Relaxed structures: Cmcm TiSi2(010) on Pnma TiSi(210)

4 cells of TiSi2(010) on 1 of TiSi(210), with [10-1] along [001]; the film is strained by −0.3% and −2.9% in the plane and +1.0% along its normal. The learned potential PET-MAD placed the film on the substrate, for up to three pairs of terminations. DFT then relaxed up to 6 Å on each side of the interface, with the rest of the substrate held and the rest of the film rigid, and the same atoms of each slab alone.

The interface (52 Si and 36 Ti atoms), relaxed in r2SCAN+rVV10:
88
Lattice="4.9881 0 0 0 9.7399 0 0 0 38.4" pbc="T T F"
Si 0.737 1.668 7.169
Si 1.755 6.538 7.168
Ti 1.88 4.033 7.608
Ti 0.613 8.901 7.606
Si 4.323 3.433 7.881
Si 3.159 8.303 7.88
Ti 3.141 1.139 8.025
Ti 4.34 6.01 8.027
Si 1.832 9.208 9.749
Ti 0.654 1.777 9.837
Si 0.66 4.338 9.751
Ti 1.839 6.647 9.837
Ti 3.108 3.752 10.348
Ti 4.372 8.623 10.348
Si 3.243 1.203 10.527
Si 4.238 6.073 10.528
Si 1.772 2.121 12.143
Si 0.722 6.991 12.143
Ti 0.639 4.425 12.289
Ti 1.855 9.295 12.289
Ti 4.349 1.549 12.78
Ti 3.133 6.419 12.78
Si 3.213 3.854 12.912
Si 4.271 8.727 12.913
Si 1.785 4.798 14.555
Si 0.71 9.668 14.566
Ti 1.863 2.236 14.697
Ti 0.634 7.102 14.688
Ti 4.363 4.216 15.179
Ti 3.126 9.092 15.182
Si 3.225 6.525 15.343
Si 4.264 1.654 15.365
Si 0.763 2.576 16.99
Si 1.738 7.455 16.951
Ti 0.601 0.033 17.143
Ti 1.906 4.898 17.109
Ti 3.171 2.036 17.696
Si 4.357 4.333 17.709
Ti 4.318 6.913 17.653
Si 3.108 9.21 17.718
Si 0.75 5.238 19.462
Ti 1.667 7.566 19.487
Si 1.794 0.383 19.62
Ti 0.794 2.701 19.576
Ti 4.278 9.57 19.833
Ti 3.262 4.745 19.875
Si 3.409 2.231 20.311
Si 4.052 7.155 20.263
Si 2.59 8.53 21.675
Si 0.082 1.13 21.787
Si 2.217 3.594 21.824
Si 0.133 5.856 21.848
Ti 2.591 6.058 22.5
Ti 0.101 8.376 22.493
Ti 2.524 1.145 22.567
Ti 4.819 3.497 22.573
Si 1.222 2.332 24.527
Si 1.239 4.76 24.519
Si 3.733 4.775 24.532
Si 1.293 7.197 24.507
Si 3.788 7.205 24.51
Si 1.28 9.637 24.522
Si 3.783 9.629 24.505
Si 3.719 2.323 24.553
Ti 0.01 1.115 26.54
Ti 2.504 3.55 26.54
Ti 0.01 5.985 26.54
Ti 2.504 8.42 26.54
Si 2.505 1.114 27.172
Si 0.011 3.549 27.172
Si 2.505 5.984 27.172
Si 0.011 8.419 27.172
Si 1.257 2.332 28.804
Si 3.751 4.767 28.804
Si 1.257 7.202 28.804
Si 3.751 9.637 28.804
Ti 3.752 2.332 29.313
Ti 1.258 4.767 29.313
Ti 3.752 7.202 29.313
Ti 1.258 9.636 29.313
Si 0.009 1.116 31.349
Si 2.503 3.551 31.349
Si 0.009 5.986 31.349
Si 2.503 8.421 31.349
Si 2.507 1.114 31.358
Si 0.013 3.549 31.358
Si 2.507 5.984 31.358
Si 0.013 8.419 31.358

The strained slab of Cmcm TiSi2(010) alone (32 Si and 16 Ti atoms), relaxed in r2SCAN+rVV10:
48
Lattice="4.9881 0 0 0 9.7399 0 0 0 25.6" pbc="T T F"
Si 1.269 4.709 6.456
Si 1.27 9.579 6.458
Ti 3.763 4.71 6.928
Ti 3.764 9.579 6.929
Ti 1.269 2.274 6.955
Ti 1.269 7.144 6.956
Si 3.763 2.275 7.476
Si 3.763 7.144 7.476
Si 0.151 0.923 8.842
Si 2.386 3.627 8.841
Si 0.151 5.793 8.842
Si 2.386 8.496 8.841
Ti 2.586 1.131 9.681
Ti 4.939 3.419 9.681
Ti 2.586 6 9.681
Ti 4.94 8.289 9.681
Si 1.268 2.275 11.66
Si 3.762 2.275 11.684
Si 1.268 4.71 11.661
Si 3.762 4.71 11.654
Si 1.268 7.144 11.66
Si 3.762 7.145 11.684
Si 1.268 9.58 11.661
Si 3.762 9.58 11.654
Ti 0.021 1.057 13.688
Ti 2.515 3.492 13.688
Ti 0.021 5.927 13.688
Ti 2.515 8.362 13.688
Si 2.516 1.057 14.32
Si 0.022 3.492 14.32
Si 2.516 5.926 14.32
Si 0.022 8.361 14.32
Si 1.269 2.274 15.953
Si 3.763 4.709 15.953
Si 1.269 7.144 15.953
Si 3.763 9.579 15.953
Ti 3.763 2.274 16.461
Ti 1.269 4.709 16.461
Ti 3.763 7.144 16.461
Ti 1.269 9.579 16.461
Si 0.021 1.058 18.497
Si 2.519 1.056 18.506
Si 0.025 3.491 18.506
Si 2.515 3.493 18.497
Si 0.021 5.928 18.497
Si 2.519 5.926 18.506
Si 0.025 8.361 18.506
Si 2.515 8.363 18.497

The interface (52 Si and 36 Ti atoms), relaxed in r2SCAN+rVV10:
88
Lattice="4.9881 0 0 0 9.7399 0 0 0 38.4" pbc="T T F"
Si 0.737 1.668 7.062
Si 1.755 6.538 7.061
Ti 1.88 4.033 7.501
Ti 0.613 8.901 7.499
Si 4.323 3.433 7.774
Si 3.159 8.303 7.773
Ti 3.141 1.139 7.918
Ti 4.34 6.01 7.92
Si 0.66 4.338 9.644
Si 1.832 9.208 9.643
Ti 0.654 1.777 9.73
Ti 1.839 6.647 9.73
Ti 3.108 3.752 10.241
Ti 4.372 8.623 10.241
Si 3.243 1.203 10.42
Si 4.238 6.073 10.421
Si 1.772 2.121 12.036
Si 0.722 6.991 12.036
Ti 0.639 4.425 12.182
Ti 1.855 9.295 12.182
Ti 4.349 1.549 12.673
Ti 3.133 6.419 12.673
Si 3.219 3.857 12.829
Si 4.263 8.727 12.829
Si 1.79 4.812 14.473
Si 0.703 9.682 14.473
Ti 1.857 2.252 14.596
Ti 0.636 7.122 14.594
Ti 4.37 4.271 15.149
Ti 3.112 9.14 15.148
Si 4.259 1.689 15.194
Si 3.222 6.559 15.194
Si 0.671 2.599 16.835
Si 1.82 7.471 16.833
Ti 0.474 0.037 17.093
Ti 2.016 4.908 17.093
Ti 3.063 2.161 17.381
Ti 4.414 7.033 17.383
Si 4.5 4.447 17.809
Si 2.979 9.318 17.809
Si 1.244 3.237 19.175
Si 1.257 8.107 19.174
Si 4.107 0.961 19.345
Si 3.372 5.828 19.345
Ti 1.503 0.801 20.035
Ti 0.988 5.667 20.031
Ti 3.693 3.351 20.086
Ti 3.795 8.221 20.084
Si 0.039 2.063 22.021
Si 2.52 2.073 22.049
Si 2.421 4.506 22.029
Si 2.46 6.931 22.02
Si 0.076 9.377 22.027
Si 4.93 4.492 22.06
Si 4.966 6.943 22.054
Si 2.556 9.362 22.06
Ti 3.761 0.852 24.064
Ti 1.244 3.281 24.074
Ti 3.725 5.723 24.063
Ti 1.254 8.151 24.076
Si 1.249 0.849 24.662
Si 3.743 3.284 24.662
Si 1.249 5.719 24.662
Si 3.743 8.154 24.662
Si 0.002 2.068 26.26
Si 2.496 4.503 26.26
Si 0.002 6.938 26.26
Si 2.496 9.373 26.26
Ti 2.497 2.067 26.84
Ti 0.002 4.502 26.84
Ti 2.497 6.937 26.84
Ti 0.002 9.372 26.84
Si 3.745 0.853 28.848
Si 1.251 3.288 28.848
Si 3.745 5.723 28.848
Si 1.251 8.158 28.848
Si 1.251 0.853 28.855
Si 3.745 3.288 28.855
Si 1.251 5.723 28.855
Si 3.745 8.158 28.855
Ti 0 2.067 30.819
Ti 2.494 4.502 30.819
Ti 0 6.937 30.819
Ti 2.494 9.372 30.819
Si 2.495 2.067 31.455
Si 0.001 4.502 31.455
Si 2.495 6.937 31.455
Si 0.001 9.372 31.455

The strained slab of Cmcm TiSi2(010) alone (32 Si and 16 Ti atoms), relaxed in r2SCAN+rVV10:
48
Lattice="4.9881 0 0 0 9.7399 0 0 0 25.6" pbc="T T F"
Si 3.742 0.809 6.851
Si 1.248 3.244 6.851
Si 3.742 5.679 6.851
Si 1.248 8.114 6.851
Ti 1.248 0.809 7.413
Ti 3.742 3.244 7.413
Ti 1.248 5.679 7.413
Ti 3.742 8.114 7.413
Si 0 2.026 9.385
Si 2.494 2.027 9.387
Si 0 4.462 9.387
Si 2.494 4.461 9.385
Si 0.001 6.896 9.385
Si 2.494 6.897 9.387
Si 0 9.332 9.387
Si 2.494 9.331 9.385
Ti 3.74 0.809 11.399
Ti 1.246 3.244 11.399
Ti 3.74 5.679 11.399
Ti 1.246 8.114 11.399
Si 1.246 0.809 12.007
Si 3.74 3.244 12.007
Si 1.246 5.679 12.007
Si 3.74 8.114 12.007
Si 4.987 2.027 13.605
Si 2.493 4.462 13.605
Si 4.987 6.897 13.605
Si 2.493 9.332 13.605
Ti 2.494 2.027 14.185
Ti 0 4.462 14.185
Ti 2.494 6.897 14.185
Ti 0 9.332 14.185
Si 1.248 0.813 16.201
Si 3.743 0.812 16.193
Si 1.248 3.247 16.193
Si 3.742 3.248 16.201
Si 1.248 5.683 16.201
Si 3.743 5.682 16.193
Si 1.248 8.117 16.193
Si 3.742 8.118 16.201
Ti 4.985 2.027 18.164
Ti 2.491 4.462 18.164
Ti 4.985 6.897 18.164
Ti 2.491 9.332 18.164
Si 2.492 2.027 18.8
Si 4.986 4.462 18.8
Si 2.492 6.897 18.8
Si 4.986 9.332 18.8

The interface (52 Si and 36 Ti atoms), relaxed in r2SCAN+rVV10:
88
Lattice="4.9881 0 0 0 9.7399 0 0 0 38.4" pbc="T T F"
Si 0.737 1.668 7.273
Si 1.755 6.538 7.272
Ti 1.88 4.033 7.712
Ti 0.613 8.901 7.71
Si 4.323 3.433 7.985
Si 3.159 8.303 7.984
Ti 3.141 1.139 8.129
Ti 4.34 6.01 8.131
Ti 0.654 1.777 9.941
Si 0.66 4.338 9.855
Ti 1.839 6.647 9.941
Si 1.832 9.208 9.854
Ti 3.108 3.752 10.452
Ti 4.372 8.623 10.452
Si 3.243 1.203 10.631
Si 4.238 6.073 10.632
Si 1.772 2.121 12.246
Si 0.722 6.991 12.246
Ti 0.639 4.425 12.393
Ti 1.855 9.295 12.393
Ti 4.349 1.549 12.884
Ti 3.133 6.419 12.884
Si 3.211 3.862 13.02
Si 4.27 8.731 13.018
Si 1.781 4.804 14.688
Si 0.71 9.676 14.682
Ti 1.891 2.239 14.796
Ti 0.599 7.111 14.798
Ti 4.361 4.248 15.28
Ti 3.118 9.118 15.276
Si 4.314 1.688 15.441
Si 3.163 6.559 15.443
Si 0.825 2.667 17.082
Si 1.666 7.537 17.085
Ti 0.605 0.139 17.304
Ti 1.879 5.004 17.322
Ti 3.335 2.131 17.767
Si 4.348 4.461 17.779
Ti 4.146 7.006 17.766
Si 3.127 9.334 17.779
Si 4.846 0.951 19.719
Si 2.648 5.819 19.729
Si 0.189 8.306 19.749
Si 2.309 0.92 19.767
Si 2.327 3.432 19.757
Si 0.199 5.793 19.761
Si 4.799 3.351 19.876
Si 2.698 8.217 19.866
Ti 1.184 2.181 21.777
Ti 3.728 4.612 21.797
Ti 1.327 7.049 21.775
Ti 3.767 9.481 21.792
Si 3.695 2.173 22.384
Si 1.242 4.612 22.427
Si 3.809 7.056 22.387
Si 1.264 9.482 22.428
Si 4.982 0.964 24.002
Si 2.498 3.388 24.019
Si 0.011 5.832 24.033
Si 2.519 8.258 24.002
Ti 2.504 0.958 24.61
Ti 0.01 3.393 24.61
Ti 2.504 5.828 24.61
Ti 0.01 8.263 24.61
Si 1.258 2.176 26.604
Si 3.751 2.176 26.599
Si 1.257 4.611 26.599
Si 3.752 4.611 26.604
Si 1.258 7.046 26.604
Si 3.751 7.046 26.599
Si 1.257 9.481 26.599
Si 3.752 9.481 26.604
Ti 0.008 0.957 28.559
Ti 2.502 3.392 28.559
Ti 0.008 5.827 28.559
Ti 2.502 8.262 28.559
Si 2.503 0.956 29.286
Si 0.009 3.391 29.286
Si 2.503 5.826 29.286
Si 0.009 8.261 29.286
Si 1.252 2.174 31.043
Si 3.746 4.609 31.043
Si 1.252 7.044 31.043
Si 3.746 9.479 31.043
Ti 3.748 2.173 31.215
Ti 1.254 4.608 31.215
Ti 3.748 7.043 31.215
Ti 1.254 9.478 31.215

The strained slab of Cmcm TiSi2(010) alone (32 Si and 16 Ti atoms), relaxed in r2SCAN+rVV10:
48
Lattice="4.9881 0 0 0 9.7399 0 0 0 25.6" pbc="T T F"
Si 4.986 0.935 6.998
Si 2.492 3.37 6.997
Si 4.986 5.806 6.997
Si 2.492 8.241 6.997
Si 2.491 0.934 7.055
Si 4.986 3.369 7.054
Si 2.492 5.805 7.053
Si 4.986 8.24 7.054
Ti 1.245 2.152 9.137
Ti 3.739 4.588 9.137
Ti 1.245 7.023 9.137
Ti 3.739 9.458 9.137
Si 3.739 2.152 9.583
Si 1.245 4.588 9.583
Si 3.739 7.022 9.583
Si 1.245 9.457 9.584
Si 4.986 0.935 11.245
Si 2.492 3.37 11.245
Si 4.986 5.805 11.245
Si 2.492 8.24 11.245
Ti 2.492 0.935 11.905
Ti 4.986 3.37 11.905
Ti 2.492 5.805 11.905
Ti 4.986 8.24 11.905
Si 1.246 2.153 13.899
Si 3.739 2.153 13.894
Si 1.245 4.588 13.894
Si 3.74 4.588 13.899
Si 1.246 7.023 13.899
Si 3.739 7.023 13.894
Si 1.245 9.458 13.894
Si 3.74 9.458 13.899
Ti 4.984 0.934 15.854
Ti 2.49 3.369 15.854
Ti 4.984 5.804 15.854
Ti 2.49 8.239 15.854
Si 2.491 0.933 16.581
Si 4.985 3.368 16.581
Si 2.491 5.803 16.581
Si 4.985 8.238 16.581
Si 1.24 2.151 18.338
Si 3.734 4.586 18.338
Si 1.24 7.021 18.338
Si 3.734 9.456 18.338
Ti 3.736 2.15 18.51
Ti 1.242 4.585 18.51
Ti 3.736 7.02 18.51
Ti 1.242 9.455 18.51
